Relaxed structures from a DFT study of interstitial N at the metastable form of the coincidence interface of Si-terminated NiSi2(111) with N-terminated TiN(111)

They can include metastable forms and reference structures, such as a clean host or a free molecule. Learned potentials proposed many of the starting structures, and made any amorphous part.

A periodic cell (N49Ni36Si72Ti36), relaxed in r2SCAN with the first 45 atoms held:
193
Lattice="9.52 3.2978 0 -7.616 6.5957 0 -0.0978 -0.2688 24.8727" pbc="T T T"
Ti 0.23 1.734 19.207
Ti 2.212 3.739 19.192
Ti -0.53 4.455 19.18
Ti 3.134 1.023 19.334
Ti -2.58 2.3 19.33
Ti -3.425 4.989 19.309
Ti -6.394 5.539 19.324
Ti 4.136 5.991 19.331
Ti 1.374 6.605 19.339
Ti 7.956 2.834 19.395
Ti 5.018 3.283 19.395
Ti -1.523 7.114 19.366
N 4.733 1.567 20.428
N 1.815 2.122 20.371
N -0.968 2.896 20.363
N 6.617 3.94 20.432
N 1.079 4.915 20.362
N 0.097 7.712 20.428
N 0.018 0.171 20.532
N 3.673 4.339 20.528
N -1.768 5.422 20.497
N -3.869 3.402 20.581
N -4.79 5.954 20.581
N 2.978 7.175 20.591
Si -5.063 4.414 21.464
Si 0.92 1.249 21.676
Si -1.271 4.122 21.666
Si 2.285 4.577 21.665
Si 6.45 4.294 22.107
Si 0.495 7.688 22.103
Si -3.096 7.839 22.106
Ni -3.22 3.271 22.644
Ni -4.995 6.576 22.648
Ni 2.54 6.683 22.647
Ni 0.652 3.313 22.863
Ni 8.339 3.252 22.881
Ni 4.474 3.402 22.885
Ni -1.339 6.583 22.905
Si -1.232 2.18 23.397
Si 2.574 2.246 23.407
Si 0.606 5.511 23.41
Si 6.363 2.216 23.459
Si -3.17 5.428 23.485
Si 4.391 5.565 23.486
Si 2.633 8.836 23.491
Si -3.07 3.592 0.07
Si -4.917 6.876 0.074
Si 2.682 6.942 0.079
Si 0.776 3.618 0.2
Si 8.444 3.608 0.211
Si 4.551 3.655 0.216
Si -1.159 6.864 0.228
Ni -1.166 2.522 0.912
Ni 2.686 2.461 0.926
Ni 6.488 2.516 0.929
Ni 0.806 5.854 0.937
Ni -3.062 5.766 0.977
Ni 4.573 5.853 0.974
Ni 2.726 9.105 0.979
Si 0.762 1.419 1.683
Si -1.114 4.714 1.665
Si 2.683 4.7 1.657
Si 6.479 4.724 1.701
Si -3.029 7.987 1.694
Si 0.798 8.037 1.719
Si -4.938 4.714 1.766
Si -1.129 2.537 3.235
Si 2.696 2.515 3.244
Si 6.506 2.535 3.268
Si -3.039 5.816 3.276
Si 0.806 5.862 3.257
Si 4.611 5.853 3.276
Si 2.713 9.127 3.281
Ni 0.763 1.442 4.008
Ni -1.099 4.743 3.975
Ni 2.712 4.724 3.956
Ni 6.515 4.733 4.042
Ni -3.017 8.019 4.025
Ni -4.925 4.735 4.108
Ni 0.805 8.065 4.073
Si 0.807 3.648 4.743
Si -2.993 3.643 4.8
Si 4.608 3.636 4.78
Si -1.099 6.933 4.787
Si 2.695 6.909 4.824
Si -4.944 6.95 4.815
Si 8.408 3.661 4.883
Si 2.742 4.741 6.298
Si -1.078 4.75 6.316
Si 0.773 1.467 6.364
Si -4.921 4.749 6.417
Si 6.534 4.762 6.395
Si -2.998 8.043 6.355
Si 0.819 8.08 6.42
Ni 0.848 3.685 7.004
Ni -2.972 3.679 7.082
Ni 4.63 3.651 7.068
Ni -1.074 6.937 7.077
Ni 2.706 6.887 7.132
Ni -4.942 6.986 7.114
Ni 8.416 3.703 7.264
Si 6.483 2.54 7.934
Si 2.749 2.606 7.92
Si -6.803 5.797 7.92
Si 4.652 5.825 7.92
Si -3.017 5.888 7.857
Si -1.017 2.64 7.997
Si 0.79 5.835 7.957
Si 0.948 3.696 9.32
Si -2.919 3.78 9.444
Si 4.619 3.661 9.518
Si -1.189 6.904 9.462
Si -5.057 7.099 9.505
Si 2.642 6.66 9.567
Si 8.325 3.324 9.689
Ni 0.617 1.438 10.113
Ni -3.167 6.066 10.089
Ni 6.376 2.402 10.16
Ni 2.741 2.717 10.217
Ni 4.814 5.808 10.185
Ni 2.622 8.852 10.157
Ni -0.953 3.225 10.306
Ni 0.553 5.707 10.252
Si -4.846 4.739 10.554
N -1.309 1.367 10.944
Si 4.526 1.559 11.245
Si -1.534 5.134 11.343
Si 0.437 7.798 11.266
Si 6.522 4.264 11.419
Si 0.066 1.633 12.213
Si 2.218 3.805 12.188
Si -6.302 5.537 12.319
Si 4.237 6.074 12.277
N 4.694 1.625 13.015
N 3.686 4.513 13.047
N -1.858 5.411 13.044
N 0.116 7.727 13.02
N 0.13 0.065 13.108
N 1.759 2.28 13.095
N 6.607 3.904 13.138
N 1.077 4.858 13.124
N 3.001 7.202 13.076
N -0.891 2.651 13.246
N -4.884 6.033 13.232
N -3.923 3.241 13.269
Ti -0.267 6.03 14.14
Ti -3.187 6.57 14.145
Ti 6.336 2.151 14.169
Ti -2.251 3.781 14.185
Ti 3.525 2.711 14.328
Ti 1.635 0.641 14.447
Ti -1.356 1.059 14.399
Ti 0.599 3.351 14.405
Ti 5.383 4.877 14.4
Ti 2.506 5.548 14.421
Ti 1.535 8.26 14.369
Ti -5.037 4.428 14.496
N -0.659 4.425 15.515
N -3.447 4.95 15.546
N -1.572 7.133 15.451
N 3.234 1.088 15.557
N 0.299 1.653 15.607
N -2.567 2.189 15.576
N 7.9 2.734 15.566
N 5.078 3.249 15.559
N 2.245 3.853 15.575
N -6.364 5.527 15.621
N 4.109 6.042 15.635
N 1.246 6.63 15.554
Ti -1.911 5.504 16.728
Ti 0.008 -0.006 16.841
Ti 4.763 1.631 16.793
Ti 1.923 2.203 16.808
Ti -0.967 2.747 16.793
Ti -3.822 3.284 16.833
Ti 6.64 3.828 16.842
Ti 3.812 4.412 16.836
Ti 0.956 4.985 16.777
Ti -4.73 6.054 16.821
Ti 0.021 7.712 16.8
Ti 2.856 7.176 16.854
N 1.579 0.55 18.039
N 3.526 2.697 18.05
N 0.633 3.315 17.964
N -2.221 3.887 18.015
N 2.56 5.501 18.039
N -0.287 6.096 18.03
N -1.327 1.116 18.054
N 6.349 2.194 18.114
N -5.069 4.412 18.078
N 5.387 4.928 18.089
N -3.135 6.598 18.063
N 1.573 8.272 18.089

A periodic cell (N49Ni36Si72Ti36), relaxed in r2SCAN with the first 45 atoms held:
193
Lattice="9.52 3.2978 0 -7.616 6.5957 0 -0.0978 -0.2688 24.8727" pbc="T T T"
Ti 0.23 1.734 19.207
Ti 2.212 3.739 19.192
Ti -0.53 4.455 19.18
Ti 3.134 1.023 19.334
Ti -2.58 2.3 19.33
Ti -3.425 4.989 19.309
Ti -6.394 5.539 19.324
Ti 4.136 5.991 19.331
Ti 1.374 6.605 19.339
Ti 7.956 2.834 19.395
Ti 5.018 3.283 19.395
Ti -1.523 7.114 19.366
N 4.733 1.567 20.428
N 1.815 2.122 20.371
N -0.968 2.896 20.363
N 6.617 3.94 20.432
N 1.079 4.915 20.362
N 0.097 7.712 20.428
N 0.018 0.171 20.532
N 3.673 4.339 20.528
N -1.768 5.422 20.497
N -3.869 3.402 20.581
N -4.79 5.954 20.581
N 2.978 7.175 20.591
Si -5.063 4.414 21.464
Si 0.92 1.249 21.676
Si -1.271 4.122 21.666
Si 2.285 4.577 21.665
Si 6.45 4.294 22.107
Si 0.495 7.688 22.103
Si -3.096 7.839 22.106
Ni -3.22 3.271 22.644
Ni -4.995 6.576 22.648
Ni 2.54 6.683 22.647
Ni 0.652 3.313 22.863
Ni 8.339 3.252 22.881
Ni 4.474 3.402 22.885
Ni -1.339 6.583 22.905
Si -1.232 2.18 23.397
Si 2.574 2.246 23.407
Si 0.606 5.511 23.41
Si 6.363 2.216 23.459
Si -3.17 5.428 23.485
Si 4.391 5.565 23.486
Si 2.633 8.836 23.491
Si -3.106 3.562 0.076
Si -4.942 6.847 0.077
Si 2.648 6.915 0.078
Si 0.743 3.579 0.199
Si 4.515 3.623 0.217
Si 8.412 3.578 0.214
Si -1.194 6.825 0.229
Ni 2.654 2.425 0.93
Ni -1.2 2.489 0.919
Ni 6.451 2.478 0.918
Ni 0.769 5.81 0.933
Ni -3.098 5.725 0.98
Ni 4.517 5.817 0.982
Ni 2.693 9.073 0.986
Si 0.727 1.385 1.694
Si -1.153 4.676 1.68
Si 2.633 4.653 1.678
Si 6.432 4.686 1.682
Si -3.066 7.944 1.699
Si 0.757 7.991 1.704
Si -4.976 4.673 1.779
Si -1.185 2.473 3.245
Si 2.638 2.442 3.254
Si 6.445 2.471 3.253
Si -3.099 5.747 3.283
Si 0.738 5.786 3.255
Si 4.525 5.783 3.283
Si 2.656 9.062 3.291
Ni 0.712 1.377 4.027
Ni 2.62 4.635 3.994
Ni -1.164 4.677 4
Ni 6.437 4.669 4
Ni -3.068 7.944 4.029
Ni 0.737 7.986 4.04
Ni -4.984 4.663 4.127
Si -3.057 3.555 4.814
Si 0.714 3.562 4.816
Si 4.54 3.561 4.769
Si 8.33 3.584 4.833
Si 2.618 6.829 4.815
Si -5 6.879 4.838
Si -1.16 6.863 4.811
Si 2.601 4.618 6.344
Si -1.174 4.664 6.349
Si 6.432 4.654 6.347
Si 0.693 1.367 6.396
Si -5.003 4.649 6.435
Si -3.083 7.956 6.367
Si 0.722 7.961 6.38
Ni 4.53 3.557 7.04
Ni -3.046 3.539 7.112
Ni 0.682 3.565 7.119
Ni 2.606 6.775 7.104
Ni -1.154 6.85 7.118
Ni 8.299 3.577 7.152
Ni -5.01 6.882 7.153
Si -3.08 5.765 7.823
Si 2.616 2.529 7.949
Si 6.397 2.464 7.932
Si 4.541 5.725 7.893
Si 2.561 8.976 7.884
Si 0.695 5.724 8.006
Si -1.154 2.434 8.11
Si -3.066 3.672 9.447
Si 4.522 3.619 9.468
Si 2.524 6.69 9.511
Si -1.231 6.864 9.533
Si -5.264 7.005 9.505
Si 8.214 3.543 9.636
Si 0.605 3.62 9.555
Ni -3.224 5.858 10.027
Ni 0.5 1.438 10.137
Ni 6.362 2.427 10.179
Ni 2.59 2.763 10.218
Ni 4.626 5.745 10.155
Ni 2.478 8.883 10.155
Ni 0.558 5.748 10.283
Ni -1.453 2.64 10.462
Si -5.029 4.634 10.489
N -4.205 7.434 10.783
Si 6.45 4.43 11.342
Si -1.487 4.942 11.279
Si 0.471 7.856 11.261
Si 4.669 1.752 11.392
Si 2.233 3.874 12.193
Si 0.274 1.694 12.256
Si -6.269 5.542 12.306
Si 4.228 6.106 12.285
N -1.849 5.408 12.972
N 0.13 7.758 13.02
N 0.173 0.086 13.103
N 4.736 1.683 13.1
N 1.809 2.308 13.094
N 6.631 3.943 13.072
N 3.695 4.532 13.062
N 1.082 4.884 13.126
N 3.002 7.218 13.094
N -0.856 2.652 13.205
N -3.92 3.255 13.256
N -4.864 6.032 13.253
Ti -0.27 6.055 14.102
Ti -3.167 6.554 14.132
Ti 6.379 2.186 14.195
Ti -2.233 3.793 14.171
Ti -1.341 1.076 14.342
Ti 3.526 2.735 14.362
Ti 0.601 3.362 14.406
Ti 5.412 4.886 14.377
Ti 2.51 5.566 14.439
Ti 1.56 8.273 14.366
Ti 1.652 0.622 14.481
Ti -5.026 4.427 14.504
N -1.559 7.143 15.445
N -0.651 4.44 15.504
N -3.43 4.959 15.538
N 3.25 1.095 15.565
N 0.307 1.664 15.6
N -2.55 2.196 15.557
N 7.918 2.753 15.559
N 5.089 3.266 15.564
N 2.247 3.863 15.58
N -6.349 5.531 15.632
N 4.121 6.045 15.636
N 1.249 6.642 15.554
Ti -1.896 5.511 16.725
Ti 0.005 0.007 16.833
Ti 4.774 1.64 16.796
Ti 1.93 2.212 16.814
Ti -0.959 2.749 16.784
Ti -3.812 3.295 16.827
Ti 6.648 3.841 16.837
Ti 3.824 4.423 16.839
Ti 0.96 4.99 16.776
Ti -4.716 6.061 16.827
Ti 0.03 7.716 16.797
Ti 2.865 7.193 16.861
N 1.583 0.553 18.038
N 0.634 3.319 17.964
N -2.215 3.891 18.012
N 2.563 5.508 18.038
N -0.283 6.102 18.031
N -1.323 1.122 18.053
N 6.356 2.202 18.112
N 3.532 2.703 18.051
N -5.062 4.415 18.08
N 5.394 4.935 18.088
N -3.127 6.601 18.064
N 1.575 8.278 18.089

A slab (N49Ni36Si72Ti36), relaxed in r2SCAN with the first 45 atoms held:
193
Lattice="9.52 3.2978 0 -7.616 6.5957 0 0 0 37.06" pbc="T T F"
Ti 0.23 1.734 12.432
Ti 2.212 3.739 12.417
Ti -0.53 4.455 12.404
Ti -3.425 4.989 12.533
Ti -6.394 5.539 12.548
Ti -2.58 2.3 12.554
Ti 7.956 2.834 12.62
Ti 5.018 3.283 12.619
Ti 4.136 5.991 12.556
Ti 1.374 6.605 12.563
Ti -1.523 7.114 12.591
Ti -4.482 7.619 12.559
N 1.815 2.122 13.595
N -0.968 2.896 13.588
N 1.079 4.915 13.586
N 6.617 3.94 13.657
N -1.768 5.422 13.721
N 0.097 7.712 13.653
N -2.883 8.163 13.653
N 0.018 0.171 13.757
N -3.869 3.402 13.806
N 3.673 4.339 13.753
N -4.79 5.954 13.805
N 2.978 7.175 13.816
Si -5.063 4.414 14.689
Si 0.92 1.249 14.901
Si -1.271 4.122 14.89
Si 2.285 4.577 14.89
Si 6.45 4.294 15.331
Si 0.495 7.688 15.328
Si -3.096 7.839 15.33
Ni -3.22 3.271 15.869
Ni -4.995 6.576 15.873
Ni 2.54 6.683 15.871
Ni 0.652 3.313 16.087
Ni 8.339 3.252 16.106
Ni 4.474 3.402 16.109
Ni -1.339 6.583 16.13
Si -1.232 2.18 16.622
Si 2.574 2.246 16.631
Si 0.606 5.511 16.635
Si 6.363 2.216 16.683
Si -3.17 5.428 16.709
Si 4.391 5.565 16.71
Si 2.633 8.836 16.715
N 0.004 0.007 6.516
N 4.776 1.659 6.526
N 1.918 2.204 6.501
N -0.951 2.757 6.5
N -3.806 3.308 6.519
N 6.666 3.854 6.528
N 3.822 4.407 6.516
N 0.963 4.966 6.5
N -1.897 5.513 6.512
N -4.75 6.053 6.518
N 2.866 7.162 6.52
N 0.007 7.715 6.527
Ti 1.592 0.561 7.322
Ti -1.262 1.108 7.331
Ti 3.501 2.76 7.33
Ti 0.643 3.309 7.298
Ti -2.212 3.861 7.318
Ti -5.069 4.409 7.335
Ti 5.408 4.957 7.342
Ti 2.549 5.505 7.323
Ti -0.311 6.059 7.326
Ti -3.167 6.612 7.337
Ti 1.592 8.252 7.343
Ti 6.355 2.21 7.362
N 0.315 1.654 8.839
N 2.24 3.851 8.838
N -0.625 4.42 8.835
N -2.549 2.211 8.867
N 7.932 2.768 8.886
N 5.084 3.298 8.886
N -3.481 4.96 8.879
N -6.343 5.509 8.884
N 4.133 6.053 8.883
N 1.289 6.622 8.867
N -1.567 7.162 8.881
N -4.426 7.69 8.865
Ti 0.003 0.01 10.014
Ti 1.914 2.192 9.979
Ti -0.959 2.765 9.974
Ti -3.813 3.312 10.035
Ti 3.82 4.407 10.013
Ti 0.976 4.97 9.973
Ti -1.896 5.513 9.998
Ti -4.751 6.046 10.036
Ti 2.873 7.166 10.043
Ti 6.653 3.863 10.066
Ti 0.024 7.722 10.061
Ti -2.845 8.24 10.06
N 1.58 0.55 11.25
N 0.642 3.308 11.178
N -2.216 3.877 11.239
N 2.562 5.499 11.249
N 6.355 2.213 11.346
N 3.509 2.708 11.268
N -5.07 4.408 11.298
N 8.212 4.426 11.269
N 5.385 4.945 11.3
N -0.27 6.092 11.259
N -3.146 6.6 11.29
N 1.592 8.277 11.301
Si -3.192 3.295 18.176
Si -5.029 6.578 18.18
Si 2.567 6.648 18.179
Si 0.658 3.312 18.301
Si 8.324 3.316 18.313
Si 4.429 3.359 18.317
Si -1.275 6.562 18.33
Ni -1.287 2.225 19.025
Ni 2.569 2.164 19.033
Ni 6.363 2.218 19.014
Ni 0.688 5.543 19.03
Ni -3.179 5.462 19.076
Ni 4.438 5.551 19.087
Ni 2.598 8.809 19.085
Si 0.644 1.121 19.797
Si -1.235 4.415 19.786
Si 2.552 4.395 19.786
Si 6.349 4.421 19.799
Si -3.148 7.68 19.799
Si 0.664 7.724 19.807
Si -5.063 4.414 19.867
Si -1.257 2.216 21.356
Si 2.573 2.187 21.361
Si 6.363 2.216 21.356
Si -3.166 5.486 21.38
Si 0.669 5.529 21.354
Si 4.459 5.53 21.392
Si 2.569 8.804 21.39
Ni 0.648 1.117 22.135
Ni -1.226 4.423 22.111
Ni 2.557 4.391 22.113
Ni 6.368 4.414 22.137
Ni -3.135 7.679 22.131
Ni 0.64 7.724 22.149
Ni -5.068 4.418 22.208
Si -3.137 3.325 22.904
Si 0.652 3.311 22.908
Si 4.465 3.29 22.884
Si 8.271 3.318 22.934
Si -5.056 6.626 22.946
Si -1.241 6.601 22.948
Si 2.537 6.599 22.907
Si 0.655 1.111 24.491
Si -5.074 4.435 24.517
Si -1.239 4.421 24.465
Si 2.55 4.392 24.457
Si 6.377 4.411 24.472
Si -3.135 7.688 24.482
Si 0.636 7.719 24.497
Ni -3.135 3.341 25.195
Ni 0.65 3.307 25.221
Ni 4.471 3.286 25.17
Ni 2.517 6.594 25.202
Ni 8.277 3.323 25.264
Ni -5.052 6.642 25.272
Ni -1.242 6.592 25.285
Si 4.459 5.504 25.881
Si -1.277 2.211 26.038
Si 6.381 2.214 26.049
Si 2.561 8.8 26.014
Si 2.582 2.233 26.071
Si -3.168 5.532 26.096
Si 0.653 5.492 26.104
Si 0.591 3.197 27.521
Si 4.506 3.299 27.55
Si -3.19 3.357 27.557
Si 2.51 6.538 27.615
Si 8.357 3.324 27.742
Si -1.243 6.575 27.695
Si -5.111 6.735 27.746
Ni 4.465 5.492 28.052
Ni -1.401 2.267 28.299
Ni 2.643 8.667 28.255
Ni -1.232 8.789 28.302
Ni 2.632 2.37 28.359
Ni 0.656 5.407 28.41
Ni -3.195 5.541 28.38
Ni 0.635 1.127 28.967
Si -1.332 4.419 29.111
Si 6.256 4.431 29.132
Si 4.501 7.567 29.137
Si -3.135 7.759 29.076
Si 0.63 7.657 29.205
Si 2.732 4.527 29.287
Si 0.746 3.185 30.004
Si 2.086 9.444 30.434
Si 4.547 5.541 30.512
N 1.01 8.234 30.763

A slab (N49Ni36Si72Ti36), relaxed in r2SCAN with the first 45 atoms held:
193
Lattice="9.52 3.2978 0 -7.616 6.5957 0 0 0 37.06" pbc="T T F"
Ti 0.23 1.734 12.432
Ti 2.212 3.739 12.417
Ti -0.53 4.455 12.404
Ti -3.425 4.989 12.533
Ti -6.394 5.539 12.548
Ti -2.58 2.3 12.554
Ti 7.956 2.834 12.62
Ti 5.018 3.283 12.619
Ti 4.136 5.991 12.556
Ti 1.374 6.605 12.563
Ti -1.523 7.114 12.591
Ti -4.482 7.619 12.559
N 1.815 2.122 13.595
N -0.968 2.896 13.588
N 1.079 4.915 13.586
N 6.617 3.94 13.657
N -1.768 5.422 13.721
N 0.097 7.712 13.653
N -2.883 8.163 13.653
N 0.018 0.171 13.757
N -3.869 3.402 13.806
N 3.673 4.339 13.753
N -4.79 5.954 13.805
N 2.978 7.175 13.816
Si -5.063 4.414 14.689
Si 0.92 1.249 14.901
Si -1.271 4.122 14.89
Si 2.285 4.577 14.89
Si 6.45 4.294 15.331
Si 0.495 7.688 15.328
Si -3.096 7.839 15.33
Ni -3.22 3.271 15.869
Ni -4.995 6.576 15.873
Ni 2.54 6.683 15.871
Ni 0.652 3.313 16.087
Ni 8.339 3.252 16.106
Ni 4.474 3.402 16.109
Ni -1.339 6.583 16.13
Si -1.232 2.18 16.622
Si 2.574 2.246 16.631
Si 0.606 5.511 16.635
Si 6.363 2.216 16.683
Si -3.17 5.428 16.709
Si 4.391 5.565 16.71
Si 2.633 8.836 16.715
N 0.004 0.007 6.516
N 4.776 1.659 6.526
N 1.918 2.204 6.501
N -0.951 2.757 6.5
N -3.806 3.308 6.519
N 6.666 3.854 6.528
N 3.822 4.407 6.516
N 0.964 4.966 6.5
N -1.897 5.514 6.512
N -4.75 6.053 6.518
N 2.866 7.162 6.52
N 0.007 7.716 6.527
Ti 1.592 0.562 7.322
Ti -1.262 1.108 7.331
Ti 3.501 2.761 7.33
Ti 0.643 3.31 7.298
Ti -2.212 3.861 7.318
Ti -5.069 4.409 7.335
Ti 5.408 4.957 7.342
Ti 2.549 5.506 7.322
Ti -0.311 6.06 7.326
Ti -3.167 6.612 7.337
Ti 1.593 8.253 7.342
Ti 6.355 2.21 7.362
N 0.315 1.655 8.839
N 2.24 3.852 8.838
N -0.625 4.42 8.835
N -2.549 2.211 8.867
N 7.932 2.769 8.886
N 5.084 3.298 8.885
N -3.481 4.96 8.879
N -6.343 5.509 8.884
N 4.134 6.053 8.883
N 1.288 6.622 8.866
N -1.567 7.162 8.881
N -4.426 7.69 8.865
Ti 0.003 0.01 10.014
Ti 1.913 2.192 9.978
Ti -0.959 2.765 9.973
Ti -3.813 3.312 10.035
Ti 3.82 4.407 10.013
Ti 0.976 4.97 9.973
Ti -1.896 5.514 9.998
Ti -4.751 6.047 10.036
Ti 2.873 7.166 10.043
Ti 6.653 3.863 10.066
Ti 0.024 7.722 10.061
Ti -2.845 8.24 10.06
N 1.581 0.55 11.249
N 0.642 3.308 11.178
N -2.215 3.877 11.239
N 2.562 5.499 11.249
N 6.355 2.213 11.346
N 3.509 2.708 11.268
N -5.07 4.408 11.297
N 8.212 4.427 11.269
N 5.385 4.946 11.3
N -0.27 6.092 11.259
N -3.146 6.6 11.29
N 1.592 8.277 11.301
Si -3.194 3.299 18.177
Si -5.033 6.578 18.18
Si 2.565 6.649 18.179
Si 0.654 3.312 18.301
Si 8.319 3.317 18.313
Si 4.426 3.36 18.316
Si -1.278 6.563 18.33
Ni -1.293 2.227 19.027
Ni 2.566 2.163 19.03
Ni 6.358 2.218 19.012
Ni 0.685 5.545 19.028
Ni -3.182 5.468 19.08
Ni 4.435 5.552 19.085
Ni 2.592 8.811 19.085
Si 0.639 1.123 19.796
Si -1.238 4.417 19.785
Si 2.549 4.395 19.781
Si 6.344 4.42 19.801
Si -3.152 7.685 19.806
Si 0.658 7.727 19.806
Si -5.068 4.417 19.861
Si -1.264 2.217 21.358
Si 2.567 2.186 21.359
Si 6.359 2.217 21.356
Si -3.172 5.494 21.384
Si 0.665 5.529 21.353
Si 4.454 5.53 21.389
Si 2.561 8.807 21.391
Ni 0.642 1.12 22.134
Ni -1.232 4.426 22.108
Ni 2.554 4.386 22.102
Ni 6.36 4.411 22.14
Ni -3.14 7.69 22.144
Ni 0.634 7.725 22.147
Ni -5.076 4.421 22.2
Si -3.146 3.326 22.892
Si 0.647 3.313 22.906
Si 4.457 3.299 22.906
Si 8.266 3.319 22.937
Si -5.062 6.626 22.944
Si 2.532 6.592 22.897
Si -1.245 6.604 22.955
Si 2.55 4.388 24.446
Si 0.651 1.11 24.491
Si -5.081 4.432 24.51
Si -1.248 4.421 24.459
Si 6.371 4.411 24.476
Si -3.139 7.701 24.49
Si 0.629 7.714 24.495
Ni -3.147 3.339 25.175
Ni 0.65 3.307 25.22
Ni 4.466 3.308 25.21
Ni 2.51 6.578 25.18
Ni 8.278 3.313 25.269
Ni -5.053 6.641 25.261
Ni -1.246 6.586 25.3
Si 4.448 5.533 25.945
Si -1.292 2.215 26.015
Si 6.374 2.213 26.044
Si 2.571 8.781 26.027
Si 2.574 2.224 26.084
Si -3.185 5.528 26.107
Si 0.649 5.485 26.109
Si 0.572 3.213 27.512
Si -3.209 3.37 27.527
Si 4.48 3.352 27.579
Si 2.473 6.533 27.561
Si 8.34 3.334 27.714
Si -1.27 6.576 27.695
Si -5.122 6.724 27.717
Ni 4.433 5.598 28.146
Ni 2.596 8.664 28.24
Ni 6.363 2.212 28.297
Ni -1.433 2.274 28.265
Ni 2.627 2.369 28.371
Ni 0.644 5.407 28.43
Ni -3.212 5.525 28.418
Ni 0.598 1.155 28.866
Si -1.344 4.395 29.118
Si 6.273 4.415 29.093
Si 0.591 7.688 29.107
Si -3.168 7.754 29.074
Si 2.739 4.535 29.3
Si -4.798 4.244 29.561
Si 0.745 3.175 29.976
N 3.368 8.34 30.152
Si 2.067 9.345 30.445
Si 4.662 5.358 30.588
